Relaxed structures from a DFT study of interstitial H in amorphous In-Ga-Zn oxide (In:Ga:Zn = 2:1:1)

They can include metastable forms and reference structures, such as a clean host or a free molecule. Learned potentials proposed many of the starting structures, and made any amorphous part.

A periodic cell (Ga18HIn36O99Zn18, charge +1), relaxed in r2SCAN:
172
Lattice="13.1901 0 0 0 13.1901 0 0 0 13.1901" pbc="T T T"
O 12.997 12.935 0.045
O 1.981 1.359 0.099
In 7.045 2.119 0.23
O 6.471 4.132 0.161
O 4.374 6.504 0.218
O 1.285 10.343 0.307
O 10.968 1.724 0.382
O 2.836 4.284 0.447
O 9.985 11.475 0.392
Ga 9.317 4.884 0.572
In 5.702 11.568 0.569
O 11.134 4.957 0.687
In 9.809 9.509 0.672
Zn 4.705 4.521 0.858
O 4.772 2.311 1.011
Zn 7.128 7.338 0.982
O 11.831 8.831 1.081
O 4.218 10.138 1.096
Ga 1.946 2.908 1.17
O 0.125 3.268 1.174
O 8.678 3.232 1.284
O 1.974 7.132 1.426
In 3.872 8.14 1.544
Zn 12.409 1.562 1.644
In 0.581 11.837 1.672
O 8.253 5.84 1.85
O 8.506 8.531 1.946
Zn 9.811 1.827 2.004
O 4.462 12.853 1.987
O 7.12 1.091 2.114
O 7.141 11.319 2.091
Ga 5.273 1.25 2.41
O 5.834 7.906 2.465
In 11.972 4.578 2.57
O 9.765 0.055 2.768
In 7.445 4.095 2.813
Zn 6.924 9.54 2.811
Ga 8.006 12.769 2.82
O 13.155 0.35 2.905
O 2.45 2.477 2.866
O 5.465 4.684 2.86
Ga 12.062 9.103 2.937
O 12.294 10.916 2.906
O 2.014 11.28 3.004
O 11.228 2.703 3.066
In 1.677 6.721 3.448
In 9.102 7.04 3.423
Ga 3.591 12.073 3.402
O 3.152 8.271 3.519
O 0.486 4.973 3.681
O 10.769 5.851 3.735
O 0.003 7.975 3.811
In 11.44 12.607 3.928
Zn 1.349 1.327 3.97
O 5.152 2.007 4.028
In 3.772 3.625 3.982
In 5.246 6.558 3.967
O 10.523 8.593 3.998
O 4.705 10.82 4.2
O 3.364 5.627 4.306
O 8.306 3.047 4.354
O 7.556 12.957 4.63
O 2.72 0.012 4.696
O 7.423 9.782 4.676
Zn 10.247 2.739 4.763
O 7.392 6.591 4.756
Ga 3.706 9.363 4.849
Zn 1.295 11.629 4.787
Zn 9.349 9.727 5.072
In 11.858 7.073 5.182
In 6.766 1.91 5.297
O 10.352 11.312 5.29
O 10.709 0.905 5.431
In 6.236 11.453 5.52
O 0.615 2.126 5.552
In 0.278 4.137 5.607
O 4.804 7.95 5.556
O 12.93 12.287 5.644
O 2.327 10.236 5.695
O 3.189 2.985 5.913
O 11.414 3.706 6.012
O 6.027 3.82 6.197
In 6.914 8.425 6.229
In 9.187 12.889 6.19
O 5.297 0.106 6.281
O 0.236 6.091 6.313
Zn 12.421 1.085 6.383
Zn 7.328 5.31 6.408
In 3.331 0.904 6.541
O 10.408 6.488 6.604
O 12.125 8.725 6.773
In 11.916 10.829 6.778
O 8.866 9.067 6.926
O 7.863 1.278 6.954
O 5.547 10.011 6.986
Ga 4.406 3.734 7.089
Ga 10.511 4.77 7.187
O 7.681 11.74 7.172
O 8.712 4.338 7.353
O 6.482 6.81 7.487
In 4.236 7.224 7.459
Zn 0.516 7.572 7.517
Zn 10.342 7.997 7.718
In 2.151 10.512 7.683
O 2.34 8.256 7.777
O 10.442 11.933 7.94
In 6.393 0.012 8.031
O 3.895 5.242 7.994
O 2.489 12.725 7.964
O 4.409 2.158 8.095
O 12.664 1.085 8.282
In 8.238 2.656 8.429
O 0.158 10.909 8.406
In 8.764 10.472 8.556
Zn 0.623 12.905 8.843
O 9.985 1.677 8.95
O 11.258 4.456 8.87
In 5.314 10.077 9.062
Zn 7.087 7.319 9.292
O 4.603 8.158 9.287
O 10.542 9.245 9.281
Ga 10.124 13.099 9.347
In 11.898 2.535 9.52
O 8.991 6.864 9.543
O 0.354 7.886 9.521
O 3.108 10.432 9.517
O 6.703 1.411 9.572
O 7.268 9.335 9.593
O 5.45 12.113 9.576
Zn 12.506 9.654 9.699
Ga 4.988 2.199 9.837
O 8.581 12.2 9.818
Zn 4.223 5.306 9.91
In 2.534 8.324 10.038
In 3.307 12.457 10.143
O 8.166 3.721 10.24
In 9.935 5.127 10.407
O 5.193 3.808 10.595
O 5.902 6.432 10.607
Ga 9.975 8.049 10.618
O 1.27 12.809 10.657
O 3.826 1.194 10.785
H 8.305 2.936 10.838
O 3.124 6.472 10.949
O 10.989 0.192 10.976
O 11.227 6.755 11.043
Ga 13.03 6.777 10.961
In 7.112 12.908 11.097
O 13.163 2.256 11.24
O 10.728 3.297 11.287
In 6.83 4.872 11.501
Zn 7.385 9.404 11.614
O 12.235 10.054 11.595
O 0.457 5.212 11.688
Ga 4.837 7.46 11.844
O 8.364 1.494 11.873
O 3.546 8.919 11.853
Ga 0.775 0.78 11.967
Ga 10.182 1.613 11.969
O 9.198 8.839 12.017
O 0.838 7.818 12.125
O 6.823 11.122 12.109
O 8.754 5.496 12.161
In 11.47 11.857 12.316
O 3.669 11.997 12.284
In 12.394 3.784 12.546
O 5.997 0.394 12.744
O 6.356 8.185 12.674
In 3.941 0.895 12.847
In 2.14 6.078 12.825
Ga 3.037 10.378 12.871
Ga 13.157 9.152 12.969

A periodic cell (Ga18HIn36O99Zn18, charge +1), relaxed in HSE06:
172
Lattice="13.1901 0 0 0 13.1901 0 0 0 13.1901" pbc="T T T"
O 13.033 12.913 0.038
O 2 1.382 0.075
O 6.448 4.107 0.099
In 7.037 2.115 0.22
O 4.367 6.524 0.224
O 1.294 10.341 0.328
O 10.921 1.604 0.406
O 2.832 4.296 0.438
O 10.002 11.431 0.425
Ga 9.301 4.865 0.57
In 5.705 11.567 0.577
O 11.12 4.927 0.682
In 9.824 9.472 0.661
Zn 4.708 4.522 0.844
O 4.777 2.293 1.008
Zn 7.115 7.338 0.989
O 11.833 8.835 1.097
O 4.232 10.119 1.069
Ga 1.945 2.918 1.156
O 0.118 3.264 1.153
O 8.649 3.227 1.286
O 1.993 7.123 1.432
In 3.866 8.144 1.564
Zn 12.383 1.586 1.661
In 0.582 11.84 1.686
O 8.255 5.825 1.855
O 8.514 8.514 1.94
Zn 9.779 1.805 2.011
O 4.481 12.845 2.007
O 7.136 1.068 2.089
O 7.131 11.312 2.096
Ga 5.299 1.242 2.401
O 5.823 7.903 2.475
In 11.951 4.59 2.562
O 9.759 0.037 2.809
In 7.452 4.093 2.826
Zn 6.943 9.531 2.815
Ga 8.004 12.753 2.825
O 13.145 0.355 2.907
O 2.442 2.506 2.857
O 5.486 4.682 2.855
Ga 12.06 9.106 2.95
O 12.312 10.915 2.924
O 11.2 2.726 3.047
O 2.02 11.319 3.009
In 1.672 6.723 3.437
In 9.1 7.037 3.416
Ga 3.597 12.092 3.422
O 3.127 8.287 3.524
O 0.453 5 3.673
O 10.766 5.869 3.729
O 13.186 7.969 3.815
In 11.448 12.599 3.937
Zn 1.354 1.345 3.971
O 5.186 2.019 4.008
In 3.785 3.617 3.969
In 5.256 6.549 3.964
O 10.516 8.591 3.999
O 4.695 10.834 4.227
O 3.376 5.622 4.256
O 8.295 3.034 4.351
O 7.548 12.946 4.632
O 2.729 0.031 4.711
O 7.392 6.591 4.747
O 7.427 9.777 4.68
Zn 10.249 2.731 4.764
Zn 1.307 11.637 4.799
Ga 3.699 9.367 4.85
Zn 9.357 9.733 5.084
In 11.857 7.074 5.18
In 6.764 1.917 5.313
O 10.363 11.316 5.307
O 10.714 0.899 5.437
O 0.592 2.171 5.527
O 4.796 7.946 5.548
In 6.243 11.451 5.521
In 0.239 4.162 5.589
O 2.337 10.247 5.715
O 12.931 12.288 5.651
O 3.219 2.965 5.885
O 11.395 3.728 6.009
O 6.023 3.811 6.213
In 6.914 8.425 6.221
In 9.188 12.889 6.171
O 5.321 0.106 6.305
O 0.227 6.097 6.313
Zn 12.433 1.103 6.382
Zn 7.316 5.306 6.426
In 3.363 0.897 6.551
O 10.44 6.492 6.624
O 12.128 8.753 6.769
In 11.92 10.852 6.796
O 7.879 1.276 6.949
O 8.859 9.066 6.931
O 5.579 10.008 6.978
Ga 4.392 3.736 7.083
Ga 10.502 4.775 7.2
O 7.702 11.737 7.157
O 8.71 4.326 7.354
In 4.234 7.229 7.442
O 6.482 6.823 7.474
Zn 0.516 7.583 7.522
Zn 10.369 8.031 7.695
In 2.141 10.523 7.692
O 2.343 8.263 7.777
O 3.89 5.258 7.969
O 10.437 11.922 7.961
O 2.503 12.726 7.958
In 6.435 13.178 8.037
O 4.364 2.173 8.095
O 12.688 1.119 8.281
In 8.258 2.644 8.428
O 0.161 10.919 8.413
In 8.76 10.467 8.552
Zn 0.649 12.934 8.838
O 11.23 4.426 8.883
O 9.988 1.661 8.969
In 5.32 10.076 9.039
Zn 7.068 7.325 9.293
O 4.612 8.161 9.254
O 10.532 9.235 9.292
Ga 10.1 13.083 9.363
O 6.699 1.409 9.544
In 11.889 2.522 9.532
O 0.374 7.907 9.544
O 3.128 10.437 9.497
O 8.96 6.833 9.576
O 7.266 9.345 9.593
O 5.459 12.101 9.562
Zn 12.501 9.671 9.724
Ga 4.989 2.198 9.813
O 8.537 12.209 9.793
Zn 4.204 5.317 9.898
In 2.561 8.324 10.013
In 3.324 12.453 10.143
O 8.172 3.7 10.236
In 9.931 5.113 10.42
O 5.202 3.818 10.532
O 5.884 6.436 10.619
Ga 9.958 8.026 10.608
O 1.304 12.842 10.645
O 3.868 1.176 10.783
H 8.3 2.92 10.837
O 3.109 6.482 10.947
O 10.952 0.166 10.995
O 11.228 6.744 11.011
Ga 13.033 6.791 10.971
In 7.095 12.905 11.099
O 13.143 2.244 11.249
O 10.733 3.288 11.318
In 6.826 4.863 11.462
Zn 7.391 9.417 11.621
O 12.242 10.09 11.62
O 0.464 5.221 11.682
O 3.537 8.924 11.83
O 8.351 1.498 11.866
Ga 4.837 7.469 11.858
Ga 0.787 0.782 11.968
Ga 10.169 1.608 11.981
O 9.205 8.827 12.014
O 6.831 11.136 12.126
O 8.742 5.464 12.158
O 0.802 7.805 12.172
O 3.664 11.996 12.284
In 11.462 11.878 12.361
In 12.414 3.803 12.53
O 5.994 0.388 12.745
O 6.361 8.185 12.668
In 3.948 0.891 12.838
In 2.143 6.092 12.826
Ga 3.038 10.375 12.866
Ga 13.156 9.171 12.982

A periodic cell (Ga18HIn36O99Zn18, charge -1), relaxed in r2SCAN:
172
Lattice="13.1901 0 0 0 13.1901 0 0 0 13.1901" pbc="T T T"
O 12.989 12.907 0.006
O 1.996 1.385 0.081
In 7.16 1.906 0.093
O 4.179 6.619 0.198
O 11.05 1.839 0.325
O 1.259 10.309 0.325
O 2.839 4.299 0.456
Ga 9.35 4.891 0.517
O 6.476 4.993 0.453
O 10.098 11.369 0.517
In 5.71 11.511 0.59
O 11.161 4.97 0.666
In 9.767 9.412 0.705
O 5.004 2.396 0.901
Zn 4.668 4.606 0.853
Zn 6.915 6.947 0.929
O 8.622 3.198 1.089
O 11.823 8.781 1.111
O 4.167 10.156 1.102
Ga 1.935 2.93 1.169
O 0.133 3.296 1.179
O 1.881 7.136 1.482
In 3.801 8.168 1.585
In 0.56 11.848 1.649
Zn 12.385 1.623 1.691
Zn 9.781 1.859 1.93
O 8.472 5.755 1.949
O 8.469 8.436 1.948
O 4.45 12.923 1.965
O 7.155 1.038 2.06
O 7.148 11.276 2.116
Ga 5.329 1.302 2.359
O 5.784 7.823 2.455
In 7.357 4.088 2.577
In 11.976 4.628 2.561
O 9.774 0.084 2.719
O 2.528 2.469 2.837
Zn 6.944 9.434 2.765
Ga 8.023 12.745 2.821
O 13.143 0.371 2.893
Ga 12.067 9.113 2.949
O 12.324 10.925 2.936
O 11.176 2.756 3.012
O 5.406 4.662 2.961
O 2.017 11.332 2.972
Ga 3.598 12.119 3.387
In 1.662 6.729 3.506
In 9.128 7.03 3.458
O 3.116 8.301 3.557
O 0.521 4.947 3.652
O 10.854 5.907 3.777
Zn 1.373 1.34 3.927
O 0.017 8.023 3.862
In 11.414 12.62 3.918
O 5.175 1.966 4.019
In 5.236 6.534 4.017
O 10.521 8.632 4.005
O 8.288 3.05 4.141
In 3.799 3.614 4.051
O 4.694 10.856 4.199
O 3.331 5.623 4.389
O 7.581 12.975 4.634
O 2.705 0.027 4.683
Zn 10.195 2.788 4.717
O 7.397 9.784 4.653
Zn 1.268 11.64 4.749
O 7.402 6.655 4.787
Ga 3.715 9.395 4.865
Zn 9.32 9.765 5.045
In 11.863 7.139 5.232
In 6.836 2.024 5.256
O 10.315 11.352 5.281
O 10.677 0.949 5.404
O 0.636 2.146 5.499
In 6.255 11.466 5.526
In 0.299 4.16 5.582
O 4.792 7.958 5.568
O 12.907 12.299 5.627
O 2.319 10.275 5.684
O 11.46 3.692 5.942
O 3.222 2.945 5.983
O 5.977 3.901 6.08
In 6.915 8.413 6.222
In 9.17 12.949 6.235
O 5.253 0.037 6.29
Zn 12.402 1.151 6.33
O 0.273 6.112 6.295
Zn 7.365 5.309 6.407
In 3.339 0.877 6.529
O 10.413 6.474 6.609
O 12.129 8.738 6.788
In 11.889 10.835 6.767
O 8.863 9.08 6.901
O 7.801 1.364 6.985
O 8.764 4.133 7.014
O 5.572 10.004 6.973
Ga 4.468 3.713 7.129
Ga 10.504 4.724 7.104
O 7.663 11.807 7.222
O 6.494 6.786 7.487
In 4.24 7.19 7.457
Zn 0.515 7.593 7.52
O 2.345 8.265 7.75
In 2.136 10.534 7.669
Zn 10.211 7.917 7.794
O 10.44 11.965 7.9
In 6.334 0.121 8.04
O 3.918 5.214 8.02
O 2.478 12.749 7.957
O 4.619 2.131 8.12
O 12.696 1.158 8.222
O 0.152 10.936 8.392
In 8.238 2.731 8.535
In 8.738 10.447 8.54
O 11.195 4.418 8.81
Zn 0.605 12.949 8.818
O 9.941 1.613 8.955
In 5.327 10.063 9.049
Zn 7.076 7.21 9.336
O 4.603 8.139 9.269
O 10.573 9.301 9.262
O 9.054 7.011 9.418
Ga 10.122 13.041 9.373
In 11.843 2.518 9.505
O 0.36 7.886 9.524
O 3.117 10.439 9.478
O 7.251 9.289 9.585
O 5.461 12.103 9.56
O 6.771 1.376 9.699
Zn 12.519 9.662 9.682
O 7.954 4.297 9.775
Ga 5.064 2.213 9.925
O 8.678 12.044 9.905
Zn 4.21 5.321 9.955
In 2.54 8.321 10.006
In 3.307 12.454 10.145
In 9.817 5.136 10.304
Ga 10.031 8.093 10.601
O 1.265 12.844 10.618
O 5.024 3.804 10.739
O 5.887 6.394 10.687
O 3.848 1.179 10.779
O 11.121 0.149 10.92
O 3.036 6.473 10.918
O 11.215 6.726 10.967
Ga 13.019 6.746 10.952
In 7.136 12.748 11.104
O 13.139 2.256 11.221
O 10.621 3.24 11.225
In 6.834 4.723 11.548
Zn 7.367 9.275 11.617
O 12.23 10.017 11.592
O 0.413 5.182 11.706
H 7.016 2.87 11.828
O 3.536 8.959 11.799
Ga 10.206 1.534 11.936
Ga 4.827 7.481 11.858
Ga 0.761 0.781 11.956
O 9.221 8.842 11.999
O 8.776 5.496 12.119
O 0.792 7.789 12.145
O 6.754 10.983 12.1
O 8.583 0.805 12.16
In 11.43 11.811 12.305
O 3.562 12.011 12.272
In 12.319 3.733 12.534
O 5.942 0.231 12.743
In 3.961 0.901 12.847
In 2.084 6.1 12.845
O 6.313 8.173 12.753
Ga 3.004 10.379 12.853
Ga 13.127 9.124 12.991

A periodic cell (Ga18HIn36O99Zn18, charge -1), relaxed in HSE06:
172
Lattice="13.1901 0 0 0 13.1901 0 0 0 13.1901" pbc="T T T"
O 13.031 12.89 0.003
O 2.022 1.408 0.061
In 7.155 1.911 0.089
O 4.175 6.641 0.196
O 11.035 1.782 0.34
O 1.266 10.307 0.344
O 6.468 5.004 0.417
O 2.838 4.315 0.459
Ga 9.329 4.88 0.517
O 10.116 11.35 0.496
In 5.72 11.51 0.603
O 11.144 4.941 0.666
In 9.784 9.404 0.691
Zn 4.675 4.598 0.849
O 5 2.38 0.905
Zn 6.868 6.934 0.904
O 8.598 3.194 1.101
O 11.825 8.792 1.122
O 4.181 10.144 1.074
Ga 1.939 2.939 1.161
O 0.135 3.295 1.167
O 1.898 7.136 1.48
In 3.798 8.174 1.589
Zn 12.38 1.647 1.717
In 0.562 11.848 1.665
Zn 9.773 1.837 1.922
O 8.499 8.443 1.949
O 7.17 1.024 2.046
O 8.465 5.745 1.954
O 4.468 12.916 1.989
O 7.145 11.274 2.122
Ga 5.353 1.293 2.356
O 5.779 7.821 2.451
In 7.378 4.086 2.61
In 11.949 4.644 2.559
O 9.777 0.066 2.742
O 2.518 2.491 2.836
Zn 6.973 9.425 2.763
Ga 8.025 12.736 2.827
O 13.139 0.372 2.902
O 12.332 10.923 2.943
O 11.156 2.775 3.001
O 5.438 4.659 2.966
Ga 12.064 9.114 2.959
O 2.023 11.369 2.98
In 9.127 7.035 3.442
Ga 3.603 12.139 3.41
In 1.657 6.732 3.485
O 0.484 4.976 3.645
O 3.104 8.313 3.551
O 10.845 5.926 3.774
Zn 1.381 1.355 3.945
O 0.011 8.015 3.861
In 11.422 12.61 3.926
O 5.203 1.976 4.008
In 3.812 3.61 4.033
In 5.24 6.536 4.004
O 10.52 8.629 4.012
O 8.278 3.038 4.162
O 4.683 10.869 4.224
O 3.341 5.62 4.327
O 7.581 12.959 4.636
O 2.716 0.043 4.707
Zn 10.196 2.769 4.718
O 7.402 9.779 4.656
O 7.4 6.66 4.776
Zn 1.282 11.647 4.766
Ga 3.706 9.397 4.86
Zn 9.327 9.762 5.063
In 11.858 7.147 5.235
In 6.83 2.028 5.279
O 10.327 11.349 5.292
O 10.682 0.934 5.408
O 0.609 2.188 5.485
In 6.261 11.46 5.524
In 0.254 4.183 5.562
O 4.78 7.953 5.558
O 12.907 12.293 5.633
O 2.327 10.277 5.701
O 3.242 2.932 5.949
O 11.435 3.703 5.941
O 5.977 3.888 6.106
In 6.912 8.412 6.208
In 9.174 12.938 6.216
O 5.281 0.035 6.319
Zn 12.409 1.16 6.335
O 0.255 6.113 6.299
Zn 7.351 5.309 6.415
In 3.378 0.878 6.549
O 10.438 6.472 6.626
O 12.132 8.755 6.785
In 11.893 10.844 6.779
O 8.849 9.075 6.912
O 7.818 1.353 6.982
O 8.752 4.145 7.046
O 5.593 9.998 6.965
Ga 4.443 3.722 7.119
Ga 10.493 4.724 7.116
O 7.683 11.792 7.201
In 4.239 7.206 7.445
O 6.488 6.803 7.475
Zn 0.511 7.598 7.524
In 2.128 10.544 7.675
Zn 10.19 7.912 7.802
O 2.344 8.271 7.755
O 10.438 11.956 7.912
In 6.385 0.078 8.048
O 3.906 5.237 7.99
O 2.488 12.751 7.951
O 4.553 2.15 8.115
O 12.7 1.175 8.23
O 0.155 10.939 8.395
In 8.247 2.715 8.536
In 8.738 10.444 8.54
O 11.181 4.397 8.819
Zn 0.627 12.971 8.813
O 9.944 1.61 8.981
In 5.332 10.063 9.028
O 4.606 8.148 9.249
Zn 7.063 7.225 9.329
O 10.56 9.29 9.276
O 9.042 6.992 9.427
Ga 10.109 13.035 9.378
In 11.841 2.514 9.514
O 0.376 7.889 9.544
O 3.134 10.446 9.457
O 7.249 9.303 9.586
O 5.472 12.088 9.557
O 6.753 1.374 9.665
Zn 12.513 9.659 9.69
O 7.975 4.25 9.803
Ga 5.052 2.211 9.897
Zn 4.199 5.331 9.935
O 8.631 12.069 9.863
In 2.553 8.323 9.986
In 3.318 12.448 10.143
In 9.815 5.119 10.311
Ga 10.018 8.071 10.602
O 1.291 12.87 10.61
O 5.028 3.811 10.685
O 5.878 6.395 10.678
O 3.877 1.16 10.779
O 11.094 0.12 10.933
O 3.035 6.487 10.916
O 11.216 6.714 10.942
Ga 13.019 6.745 10.962
In 7.132 12.753 11.116
O 13.126 2.244 11.231
O 10.642 3.232 11.245
In 6.824 4.722 11.526
Zn 7.374 9.293 11.625
O 12.253 10.03 11.604
O 0.418 5.18 11.708
H 6.916 2.857 11.832
Ga 4.814 7.484 11.848
O 3.514 8.964 11.779
Ga 10.211 1.525 11.94
Ga 0.781 0.786 11.958
O 9.224 8.82 12.004
O 8.565 0.84 12.132
O 8.772 5.471 12.113
O 6.786 11.004 12.13
O 0.761 7.766 12.181
In 11.465 11.815 12.322
O 3.553 12.013 12.266
In 12.331 3.737 12.533
O 6.302 8.178 12.727
O 5.942 0.223 12.756
In 3.973 0.895 12.838
In 2.09 6.109 12.845
Ga 3.003 10.38 12.847
Ga 13.134 9.13 13.005

A periodic cell (Ga18HIn36O99Zn18, charge +1), relaxed in r2SCAN:
172
Lattice="13.1901 0 0 0 13.1901 0 0 0 13.1901" pbc="T T T"
O 2.046 1.304 0.131
O 6.489 4.09 0.105
O 13.003 12.97 0.074
In 7.021 2.071 0.231
O 4.332 6.45 0.261
O 1.232 10.355 0.337
O 10.953 1.707 0.362
O 2.849 4.236 0.436
Ga 9.308 4.875 0.549
In 9.607 9.68 0.594
O 11.13 4.951 0.706
In 5.652 11.475 0.665
Zn 4.728 4.484 0.797
O 4.848 2.233 0.999
Zn 7.12 7.275 1.026
O 11.65 9.048 1.029
Ga 1.966 2.869 1.176
O 0.145 3.253 1.169
O 4.144 10.104 1.167
O 8.676 3.209 1.252
O 1.966 7.11 1.457
Zn 12.394 1.583 1.649
In 3.862 8.093 1.583
In 0.592 11.87 1.71
O 8.261 5.815 1.869
O 8.488 8.565 1.922
Zn 9.8 1.802 1.996
O 4.48 12.837 2.043
O 7.209 11.31 2.119
O 7.16 1.095 2.159
Ga 5.316 1.23 2.463
O 5.831 7.902 2.496
In 11.963 4.581 2.59
O 9.788 13.181 2.72
In 7.462 4.03 2.815
O 13.171 0.392 2.925
O 2.508 2.448 2.867
O 5.491 4.651 2.857
Ga 11.969 9.173 2.898
Zn 6.929 9.533 2.867
O 12.229 10.986 2.872
Ga 8.011 12.779 2.896
O 11.195 2.706 3.062
O 2.002 11.318 3.058
In 9.116 7.055 3.406
In 1.658 6.75 3.484
Ga 3.597 12.073 3.461
O 0.519 4.973 3.633
O 3.115 8.297 3.551
O 10.79 5.89 3.743
O 13.137 8.027 3.705
Zn 1.401 1.324 3.995
In 3.805 3.61 3.999
In 5.275 6.523 3.98
O 10.481 8.64 4
In 11.455 12.658 3.971
O 5.194 1.991 4.076
O 4.729 10.835 4.247
O 8.295 2.954 4.342
O 3.382 5.616 4.305
O 7.411 6.619 4.747
O 7.419 9.821 4.717
O 7.575 12.97 4.7
O 2.772 0.021 4.763
Zn 10.231 2.785 4.789
Ga 3.725 9.364 4.878
Zn 1.314 11.666 4.856
Zn 9.341 9.765 5.117
In 11.88 7.165 5.167
O 10.359 11.345 5.33
In 6.772 1.876 5.418
O 10.707 0.944 5.454
O 0.679 2.162 5.553
In 0.371 4.183 5.574
O 4.816 7.931 5.552
In 6.226 11.489 5.623
O 2.351 10.257 5.723
O 12.93 12.325 5.665
O 3.265 2.968 5.944
O 11.533 3.714 5.958
O 0.329 6.172 6.214
In 6.92 8.428 6.237
In 9.201 12.917 6.244
O 6.092 3.795 6.3
Zn 12.437 1.19 6.378
Zn 7.384 5.324 6.385
O 5.41 0.15 6.461
In 3.417 0.888 6.616
O 10.5 6.527 6.602
O 12.153 8.768 6.777
In 11.911 10.865 6.808
O 8.866 4.253 6.971
O 8.868 9.074 6.951
O 5.535 9.98 6.987
O 7.892 1.272 7.113
Ga 4.446 3.737 7.138
Ga 10.619 4.793 7.108
O 7.714 11.72 7.224
O 6.506 6.789 7.473
In 4.238 7.223 7.453
Zn 0.521 7.613 7.506
In 2.144 10.518 7.709
Zn 10.276 7.963 7.784
O 2.348 8.258 7.776
O 3.899 5.25 8.011
O 10.416 11.982 7.986
O 2.483 12.728 7.991
O 4.404 2.188 8.188
O 12.685 1.148 8.278
In 6.563 13.155 8.288
In 8.313 2.855 8.38
O 0.156 10.958 8.415
In 8.776 10.47 8.598
O 11.274 4.487 8.826
Zn 0.633 12.958 8.845
O 9.975 1.76 8.992
In 5.286 10.065 9.058
Zn 7.115 7.244 9.284
O 4.596 8.144 9.287
O 10.581 9.336 9.292
Ga 10.056 13.175 9.344
O 9.078 7.022 9.43
In 11.913 2.586 9.519
O 0.37 7.912 9.548
O 5.313 12.075 9.5
O 7.249 9.328 9.585
O 3.036 10.396 9.567
O 6.719 1.639 9.676
Zn 12.541 9.693 9.695
O 8.07 4.239 9.814
O 8.463 12.298 9.847
Ga 4.871 2.248 9.939
Zn 4.231 5.328 9.917
In 2.543 8.315 10.047
In 3.3 12.424 10.171
In 9.882 5.183 10.332
H 7.278 1.517 10.482
O 5.907 6.412 10.617
Ga 10.043 8.113 10.613
O 5.062 3.82 10.744
O 1.255 12.824 10.675
O 3.818 1.146 10.875
O 10.952 0.253 10.95
O 3.109 6.468 10.982
O 11.227 6.765 11.021
Ga 13.03 6.793 10.981
O 13.153 2.267 11.271
O 10.727 3.375 11.269
In 6.88 4.775 11.408
Zn 7.295 9.141 11.545
O 12.209 10.117 11.586
O 0.469 5.221 11.684
O 8.386 1.364 11.911
Ga 10.186 1.724 11.93
Ga 4.798 7.373 11.873
O 3.524 8.873 11.903
In 7.957 12.439 11.898
Ga 0.83 0.819 11.988
O 9.166 8.817 11.992
O 8.756 5.5 12.147
O 0.75 7.821 12.213
O 3.671 11.925 12.32
In 11.538 11.951 12.257
O 6.891 10.8 12.364
In 12.396 3.817 12.557
O 6.306 8.065 12.729
O 6.149 0.192 12.82
In 4.03 0.768 12.903
In 2.122 6.05 12.866
Ga 2.992 10.324 12.91
Ga 13.077 9.199 12.978
O 9.666 11.619 13.034
